Relaxed surfaces of Ti5Si2Te2 (Cmce)

Miller indices refer to the conventional cell with roughly a = 13.8 Å, b = 6.8 Å, c = 6.8 Å. A slab's termination, or an adsorbate's site, needn't be the most stable one. Unless it was free, the lattice is the bulk crystal's, which may come from another functional.

A (131) slab (20 Si, 20 Te and 50 Ti atoms), relaxed in r2SCAN:
90
Lattice="10.2625 0 0 -4.8984 14.6289 0 0 0 26.1653" pbc="T T F"
Te 3.964 10.312 7.859
Ti 4.531 7.65 8.006
Te 6.492 2.723 8.271
Si 9.943 0.372 8.372
Ti 1.463 9.154 8.579
Te 0.101 14.031 8.764
Si 2.468 2.811 8.929
Ti 4.58 4.665 8.941
Te 2.363 6.525 8.931
Si 6.47 6.53 8.888
Ti 6.525 9.074 9.004
Ti -0.888 11.442 9.007
Ti 1.931 11.941 9.046
Ti 2.114 0.268 9.076
Ti 4.823 12.642 9.064
Si -1.073 8.925 9.31
Ti 7.655 0.261 9.466
Ti 0.015 2.543 9.587
Ti 4.521 2.114 10.288
Te -0.588 5.26 10.305
Te -3.063 12.455 10.333
Ti 6.995 4.469 10.392
Si 0.648 10.303 10.579
Ti 4.72 6.9 10.793
Ti 2.165 4.443 10.906
Ti 3.179 10.268 10.937
Ti -2.436 7.335 10.979
Ti 0.535 7.738 10.977
Si 3.313 12.892 10.982
Ti 0.014 0.021 11.051
Si 1.995 1.841 11.06
Te 8.327 2.06 11.471
Si 4.661 4.378 11.489
Te 5.855 9.363 11.544
Ti 0.82 12.651 11.519
Ti -1.695 10.181 11.592
Ti 5.329 12.077 12.38
Ti -2.29 14.402 12.426
Te 5.275 0.636 12.531
Si 6.393 5.738 12.534
Te 2.81 7.935 12.6
Ti 0.418 2.18 13.039
Ti 3.348 2.687 13.083
Ti 6.279 3.194 13.127
Ti -1.336 5.578 13.055
Si -1.009 8.165 13.066
Ti 0.899 10.002 13.083
Si 2.808 11.839 13.099
Ti 3.135 14.426 13.11
Te 1.422 4.739 13.635
Te -1.011 12.068 13.565
Si -4.594 14.266 13.631
Ti 4.088 5.601 13.739
Ti 6.732 7.927 13.785
Ti 0.978 7.353 14.646
Ti 3.493 9.822 14.574
Te 6.206 10.641 14.622
Si 2.036 0.996 14.676
Te 8.633 3.315 14.694
Si 4.702 3.533 15.105
Ti 6.683 5.354 15.114
Si -1.515 7.112 15.183
Ti -1.38 9.735 15.228
Ti 1.264 12.265 15.188
Ti 4.234 12.669 15.186
Ti 4.532 0.931 15.259
Ti -2.922 13.103 15.373
Si 1.151 9.7 15.586
Ti -0.298 0.906 15.773
Te 4.862 7.548 15.832
Te 7.285 0.115 15.86
Ti 2.176 3.261 15.877
Ti 6.682 2.831 16.578
Ti -0.958 5.113 16.699
Si 2.872 11.078 16.855
Ti 4.583 5.106 17.089
Ti 7.238 7.361 17.101
Ti -0.133 8.062 17.119
Ti 2.117 0.71 17.225
Si 4.229 2.563 17.237
Ti 2.686 8.562 17.158
Ti 5.536 10.929 17.161
Te -0.564 13.479 17.235
Si 5.591 13.473 17.277
Te 1.698 5.973 17.402
Ti 0.336 10.849 17.586
Si 7.016 5.002 17.793
Te 0.205 2.651 17.895
Ti -2.733 12.353 18.159
Te -2.165 9.691 18.306

A (132) slab (24 Si, 24 Te and 60 Ti atoms), relaxed in r2SCAN with the first 45 atoms held:
108
Lattice="10.2625 0 0 2.6663 16.6344 0 0 0 27.4207" pbc="T T F"
Ti 5.798 3.47 11.454
Ti 7.157 9.499 11.528
Te 7.725 5.539 11.837
Ti 2.292 13.968 11.862
Ti 9.361 11.865 11.966
Te 9.885 14.744 12.001
Si 3.84 5.167 12.138
Si 9.637 9.326 12.139
Ti 4.496 16.335 12.3
Ti 9.146 0.179 12.384
Ti 6.2 0.658 12.468
Si 11.322 7.666 12.629
Si 6.856 11.825 12.629
Te 0.811 2.248 12.767
Ti 1.335 5.127 12.801
Ti 8.404 3.024 12.906
Te 2.971 11.453 12.931
Ti 3.539 7.494 13.239
Ti 4.898 13.522 13.314
Ti 3.592 2.917 13.389
Ti 8.989 7.386 13.722
Te 6.826 15.592 13.697
Ti 5.796 5.283 13.827
Te 6.32 8.162 13.861
Si 6.071 2.744 13.999
Si 2.94 15.22 13.998
Ti 11.193 9.753 14.16
Ti 8.247 10.231 14.244
Ti 5.3 10.71 14.328
Si 7.756 1.084 14.489
Si 3.291 5.243 14.49
Te 10.174 12.3 14.627
Ti 10.698 15.18 14.662
Te 9.668 4.871 14.791
Ti 7.504 13.076 14.766
Ti 10.236 0.912 15.1
Ti 1.333 6.94 15.174
Ti 2.692 12.969 15.249
Ti 5.424 0.804 15.582
Te 3.26 9.009 15.557
Te 2.754 1.58 15.722
Ti 4.896 15.335 15.687
Si 9.637 8.637 15.859
Si 5.172 12.797 15.859
Ti 7.628 3.17 16.02
Te 11.226 14.628 7.265
Te 4.446 11.774 7.633
Ti 10.162 0.134 7.935
Te 2.008 1.929 7.891
Si 8.274 1.768 8.465
Te 7.859 15.596 8.517
Si 5.463 4.255 8.932
Te 7.76 7.917 8.854
Ti 6.11 13.486 8.906
Ti 3.036 13.871 8.892
Ti 6.133 10.111 8.956
Ti 5.799 1.753 9.162
Ti 5.222 16.27 9.381
Ti 9.403 13.457 9.49
Ti 7.918 4.028 9.566
Te 11.511 11.753 9.613
Ti 10.692 16.102 9.687
Te 10.84 4.85 9.765
Ti 9.285 10.098 9.785
Ti 3.23 3.828 10.005
Ti 10.321 1.869 10.075
Si 7.494 11.811 10.197
Si 2.894 15.966 10.311
Ti 5.436 6.242 10.445
Te 4.237 8.803 10.422
Ti 2.406 6.727 10.708
Si 7.776 1.782 10.811
Ti 9.704 7.235 10.753
Ti 4.928 11.704 10.838
Si 4.644 14.251 10.807
Te 3.884 1.371 11.114
Ti 1.685 9.599 11.221
Ti 7.149 14.127 11.351
Ti 4.717 3.665 16.086
Ti 1.69 4.127 16.199
Si 12.665 15.274 16.305
Si 6.876 11.143 16.392
Ti 7.182 8.632 16.468
Ti 3.861 6.437 16.633
Te 8.741 14.794 16.725
Te 6.609 5.849 16.831
Ti 9.39 10.93 16.915
Ti 7.991 0.331 16.976
Ti 9.442 6.424 17.059
Ti 4.478 10.892 17.26
Ti 11.579 8.723 17.466
Si 6.063 2.014 17.642
Te 9.997 2.414 17.676
Si 1.578 6.225 17.761
Ti 6.638 13.294 17.757
Ti 3.772 13.663 17.767
Ti 11.124 14.166 17.885
Si 9.106 8.718 18.134
Te 12.091 11.578 18.126
Si 3.163 4.512 18.214
Ti 3.59 1.998 18.303
Ti 2.804 16.411 18.429
Ti 5.523 4.22 18.7
Te 5.507 15.697 18.833
Ti 8.445 16.439 18.875
Ti 7.916 1.788 19.322
Si 10.857 15.996 19.547
Si 5.496 2.059 19.978

A (131) slab (20 Si, 20 Te and 50 Ti atoms), relaxed in r2SCAN:
90
Lattice="10.2625 0 0 -4.8984 14.6289 0 0 0 24.3885" pbc="T T F"
Te 7.548 4.842 7.154
Te 5.147 11.935 7.365
Ti 1.907 1.497 7.497
Si -1.663 9.57 7.493
Ti 5.043 3.708 7.712
Te 3.672 8.682 7.908
Si 9.816 1.112 7.993
Ti 0.01 3.554 8.03
Si 1.122 12.003 8.017
Te 6.164 1.239 8.102
Ti 3.131 13.746 8.082
Ti 5.541 6.613 8.184
Ti -1.901 7.23 8.237
Ti 0.765 9.481 8.213
Ti 2.641 6.184 8.256
Si 2.526 3.682 8.353
Ti 6.32 9.514 8.595
Ti -1.32 11.742 8.675
Te -1.867 14.481 9.317
Ti 3.182 11.32 9.411
Ti -4.581 13.711 9.439
Te 0.451 7.117 9.547
Si 4.249 4.955 9.68
Ti 8.301 1.474 9.981
Ti 1.136 1.952 10.046
Ti 4.148 2.404 10.026
Ti 0.883 13.701 9.965
Ti 6.737 4.93 10.116
Si 6.866 7.546 10.157
Ti -1.344 9.288 10.188
Si 0.655 11.092 10.176
Te -0.838 3.992 10.551
Ti 4.36 7.288 10.639
Te -3.275 11.342 10.568
Si 3.361 13.581 10.596
Ti 1.887 4.805 10.662
Si 9.982 0.319 11.618
Ti -1.403 6.703 11.592
Ti 1.259 9.039 11.582
Te 6.389 2.587 11.728
Te 3.935 9.883 11.711
Ti 2.235 0.165 12.135
Si 2.587 2.761 12.116
Ti -0.936 11.451 12.134
Ti 4.465 4.627 12.194
Ti 2.016 11.942 12.194
Si 6.342 6.493 12.273
Ti 6.694 9.089 12.254
Ti 4.967 12.432 12.254
Te 2.54 6.668 12.661
Te 0.096 14.001 12.678
Ti 7.67 0.216 12.806
Ti 0.07 2.551 12.797
Si -1.052 8.935 12.77
Ti 4.57 1.966 13.75
Ti 7.043 4.45 13.726
Te -0.495 5.262 13.838
Si 0.67 10.302 13.792
Te -2.957 12.541 13.821
Si 2.063 1.708 14.231
Si 3.376 12.791 14.213
Ti -4.887 14.595 14.2
Ti 2.193 4.324 14.273
Ti 7.794 7.302 14.343
Ti 4.781 6.85 14.363
Ti 0.628 7.78 14.407
Ti 3.149 10.182 14.424
Si 4.681 4.3 14.709
Te 8.478 2.137 14.842
Ti -1.65 10.172 14.95
Ti 0.85 12.563 14.977
Te 5.898 9.402 15.072
Ti 5.351 12.141 15.714
Ti -2.289 14.369 15.794
Si 6.404 5.572 16.036
Ti 6.289 3.07 16.133
Ti 0.568 2.024 16.152
Ti 3.388 2.641 16.204
Ti 3.266 14.403 16.175
Te 2.766 8.016 16.286
Ti 0.9 10.137 16.307
Ti -1.343 5.7 16.359
Si -0.887 8.143 16.395
Si 2.909 11.88 16.372
Te 5.258 0.572 16.48
Ti 3.887 5.547 16.677
Ti 7.022 7.757 16.892
Si -4.569 14.313 16.895
Te -1.116 11.948 17.024
Te 1.381 4.412 17.234

A (001) slab (8 Si, 8 Te and 20 Ti atoms), relaxed in r2SCAN:
36
Lattice="6.7687 0 0 3.3843 6.9314 0 0 0 27.1523" pbc="T T F"
Ti 1.062 1.504 7.638
Ti 4.446 5.428 7.638
Si 5.85 0 7.747
Te 3.383 2.826 8.185
Te 6.767 4.105 8.185
Ti 3.28 0 8.644
Si 0.797 0 9.542
Ti 5.619 1.748 9.649
Ti 9.004 5.183 9.649
Ti 2.317 1.662 10.699
Ti 5.701 5.27 10.699
Si 4.287 0 11.019
Te 6.828 2.872 11.862
Te 3.443 4.059 11.862
Ti 0.011 0 11.961
Si 2.553 0 12.709
Ti 4.552 1.637 13.02
Ti 7.937 5.295 13.02
Ti 1.168 1.637 14.132
Ti 4.552 5.295 14.132
Si 5.938 0 14.443
Ti 3.396 0 15.191
Te 3.443 2.872 15.291
Te 6.828 4.059 15.291
Si 0.903 0 16.133
Ti 5.701 1.662 16.453
Ti 9.086 5.27 16.453
Ti 2.235 1.748 17.503
Ti 5.619 5.183 17.503
Si 4.181 0 17.61
Ti 6.664 0 18.508
Te 6.767 2.826 18.968
Te 3.383 4.105 18.968
Si 2.466 0 19.406
Ti 4.446 1.504 19.515
Ti 7.831 5.428 19.515

A (313) slab (24 Si, 24 Te and 60 Ti atoms), relaxed in r2SCAN:
108
Lattice="12.2934 0 0 4.4771 13.3005 0 0 0 26.8101" pbc="T T F"
Te 11.128 1.588 7.039
Te 3.522 7.876 7.589
Ti 14.321 12.621 7.832
Ti 11.387 10.408 7.904
Si 3.481 2.486 8.096
Ti 1.017 2.704 8.346
Ti 3.772 5.04 8.323
Si 6.301 5.06 8.617
Si 10.587 8.174 8.555
Ti 8.48 6.591 8.796
Ti 4.539 13.127 8.835
Ti 13.174 8.224 9.011
Ti 3.562 10.311 9.035
Te 13.438 5.332 9.125
Te 9.756 12.184 9.103
Si 13.416 10.692 9.18
Te 6.27 11.019 9.188
Te 10.042 4.512 9.531
Ti 5.617 7.379 9.502
Ti 8.57 9.451 9.515
Ti 2.853 0.528 9.626
Ti 5.474 2.823 9.602
Ti 10.479 1.577 9.951
Ti 12.296 12.736 10.133
Si 14.813 12.358 10.206
Si 0.746 1.623 10.521
Ti 11.231 9.99 10.543
Ti 2.801 3.407 10.552
Si 4.907 5.102 10.583
Ti 7.48 4.954 10.924
Ti 10.231 7.08 10.88
Te 7.914 2.069 11.032
Si 7.704 7.504 10.994
Te 4.005 8.772 11.294
Ti 12.292 3.987 11.362
Ti 2.771 6.201 11.395
Ti 4.547 12.678 11.608
Te 4.405 1.333 11.724
Te 12.79 7.93 11.703
Ti 14.004 10.447 11.689
Si 9.145 9.201 11.975
Ti 6.579 9.558 12.03
Ti 9.388 11.76 11.962
Si 11.56 1.712 12.422
Si 11.914 11.71 12.448
Ti 9.49 0.079 12.475
Ti 5.611 6.751 12.473
Ti 1.853 1.696 12.814
Ti 4.647 3.897 12.799
Si 2.07 4.24 12.917
Te 6.831 12.098 13.023
Te 10.669 5.451 13.156
Ti 6.701 0.735 13.317
Ti 9.471 2.913 13.321
Ti 8.413 7.262 13.489
Ti 11.182 9.44 13.493
Te 7.215 4.724 13.654
Te 15.53 11.378 13.787
Si 3.52 5.935 13.893
Ti 13.237 6.278 14.011
Ti 3.737 8.479 13.996
Ti 12.272 3.424 14.337
Ti 8.393 10.097 14.335
Si 6.324 8.464 14.388
Si 10.446 11.766 14.362
Ti 11.305 0.617 14.78
Si 8.739 0.974 14.835
Ti 12.973 11.715 14.848
Te 5.093 2.245 15.107
Te 13.478 8.843 15.086
Ti 8.357 13.028 15.121
Ti 5.52 10.798 15.202
Ti 2.819 3.974 15.415
Ti 5.592 6.188 15.449
Te 1.586 1.403 15.516
Si 10.18 2.671 15.816
Te 9.97 8.106 15.778
Ti 7.653 3.095 15.93
Ti 10.404 5.221 15.886
Si 12.977 5.073 16.227
Ti 6.653 0.185 16.267
Ti 2.789 6.769 16.258
Si 4.844 8.552 16.289
Si 7.547 11.117 16.604
Ti 10.065 10.739 16.678
Ti 7.405 8.598 16.859
Ti 12.409 7.352 17.208
Ti 15.031 9.647 17.184
Ti 9.314 0.724 17.295
Ti 12.267 2.796 17.308
Te 7.842 5.663 17.279
Te 16.091 12.456 17.622
Si 8.945 12.784 17.63
Te 4.446 4.843 17.685
Te 12.605 11.291 17.707
Ti 4.71 1.951 17.799
Ti 6.505 13.165 17.775
Ti 9.404 3.584 18.014
Ti 5.528 10.349 17.975
Si 11.583 5.116 18.193
Si 7.297 2.001 18.255
Ti 1.818 5.135 18.487
Ti 4.573 7.471 18.464
Si 14.402 7.689 18.714
Ti 10.973 13.068 18.906
Ti 8.04 10.855 18.978
Te 2.068 2.3 19.221
Te 6.755 8.587 19.772

A (113) slab (20 Si, 20 Te and 50 Ti atoms), relaxed in r2SCAN:
90
Lattice="7.7135 0 0 1.1958 19.4622 0 0 0 24.4012" pbc="T T F"
Te 0.758 6.962 7.197
Te 5.011 16.784 7.266
Si 4.836 9.554 7.472
Ti 6.969 0.663 7.582
Ti 0.617 4.207 7.637
Te 5.553 4.611 7.638
Si 6.302 13.014 8.04
Si 8.648 17.773 7.992
Te 2.284 14.261 8.077
Ti 7.394 15.488 8.096
Ti 3.169 18.853 8.072
Ti 3.531 2.836 8.164
Ti 3.054 5.675 8.219
Ti 4.032 11.874 8.172
Ti 2.678 8.625 8.263
Si 1.254 1.823 8.365
Ti 5.475 7.373 8.613
Ti 6.77 10.602 8.664
Ti 4.891 14.704 9.411
Ti 6.48 17.808 9.403
Te 1.83 10.897 9.515
Te 5.177 1.171 9.554
Si 1.915 3.903 9.688
Ti 7.273 3.008 10.045
Ti 7.958 13.258 10.015
Ti 1.689 16.387 9.97
Ti 0.052 0.009 10.084
Ti 1.076 6.25 10.097
Si 3.464 7.268 10.153
Ti 4.461 9.759 10.178
Si 5.54 12.235 10.173
Te 7.048 8.537 10.515
Si 7.027 15.568 10.595
Te 3.79 18.264 10.589
Ti 2.518 1.65 10.708
Ti 4.001 4.823 10.731
Te 6.647 5.217 11.636
Ti 2.037 8.896 11.578
Ti 3.432 12.107 11.623
Si 7.818 17.625 11.627
Te 3.372 14.909 11.733
Si 0.353 1.631 12.141
Ti 6.404 10.777 12.091
Ti 5.705 0.476 12.203
Ti 1.485 4.028 12.201
Ti 4.978 7.581 12.199
Ti 5.94 13.76 12.201
Si 2.617 6.426 12.26
Ti 5.475 16.742 12.31
Te 0.794 12.611 12.668
Te 4.036 2.84 12.766
Si 4.061 9.894 12.774
Ti 8.447 15.412 12.779
Ti 2.129 18.623 12.823
Ti 6.682 3.234 13.67
Ti 0.452 6.407 13.694
Te 8.089 9.255 13.812
Si 4.852 11.951 13.806
Te 4.831 18.982 13.886
Si 7.219 0.789 14.248
Si 6.34 15.284 14.228
Ti 7.418 17.76 14.223
Ti 1.894 1.807 14.304
Ti 2.918 8.048 14.318
Ti 3.41 5.049 14.356
Ti 2.476 11.132 14.431
Ti 3.921 14.261 14.387
Si 1.055 4.154 14.713
Te 5.506 6.886 14.847
Te 2.336 16.622 14.887
Ti 5.399 9.711 14.999
Ti 6.989 12.815 14.991
Ti 5.109 16.918 15.737
Ti 5.208 0.684 15.788
Si 1.716 6.234 16.036
Ti 1.487 18.894 16.138
Ti 7.63 2.382 16.182
Ti 7.153 5.221 16.237
Ti 7.847 15.645 16.229
Ti 0.996 8.666 16.329
Ti 4.486 12.031 16.305
Te 1.882 13.258 16.324
Si 3.232 9.746 16.41
Si 5.577 14.505 16.361
Te 5.13 3.446 16.764
Ti 2.352 3.85 16.764
Ti 3.714 7.394 16.819
Si 7.043 17.965 16.929
Te 6.868 10.736 17.135
Te 2.212 1.095 17.205
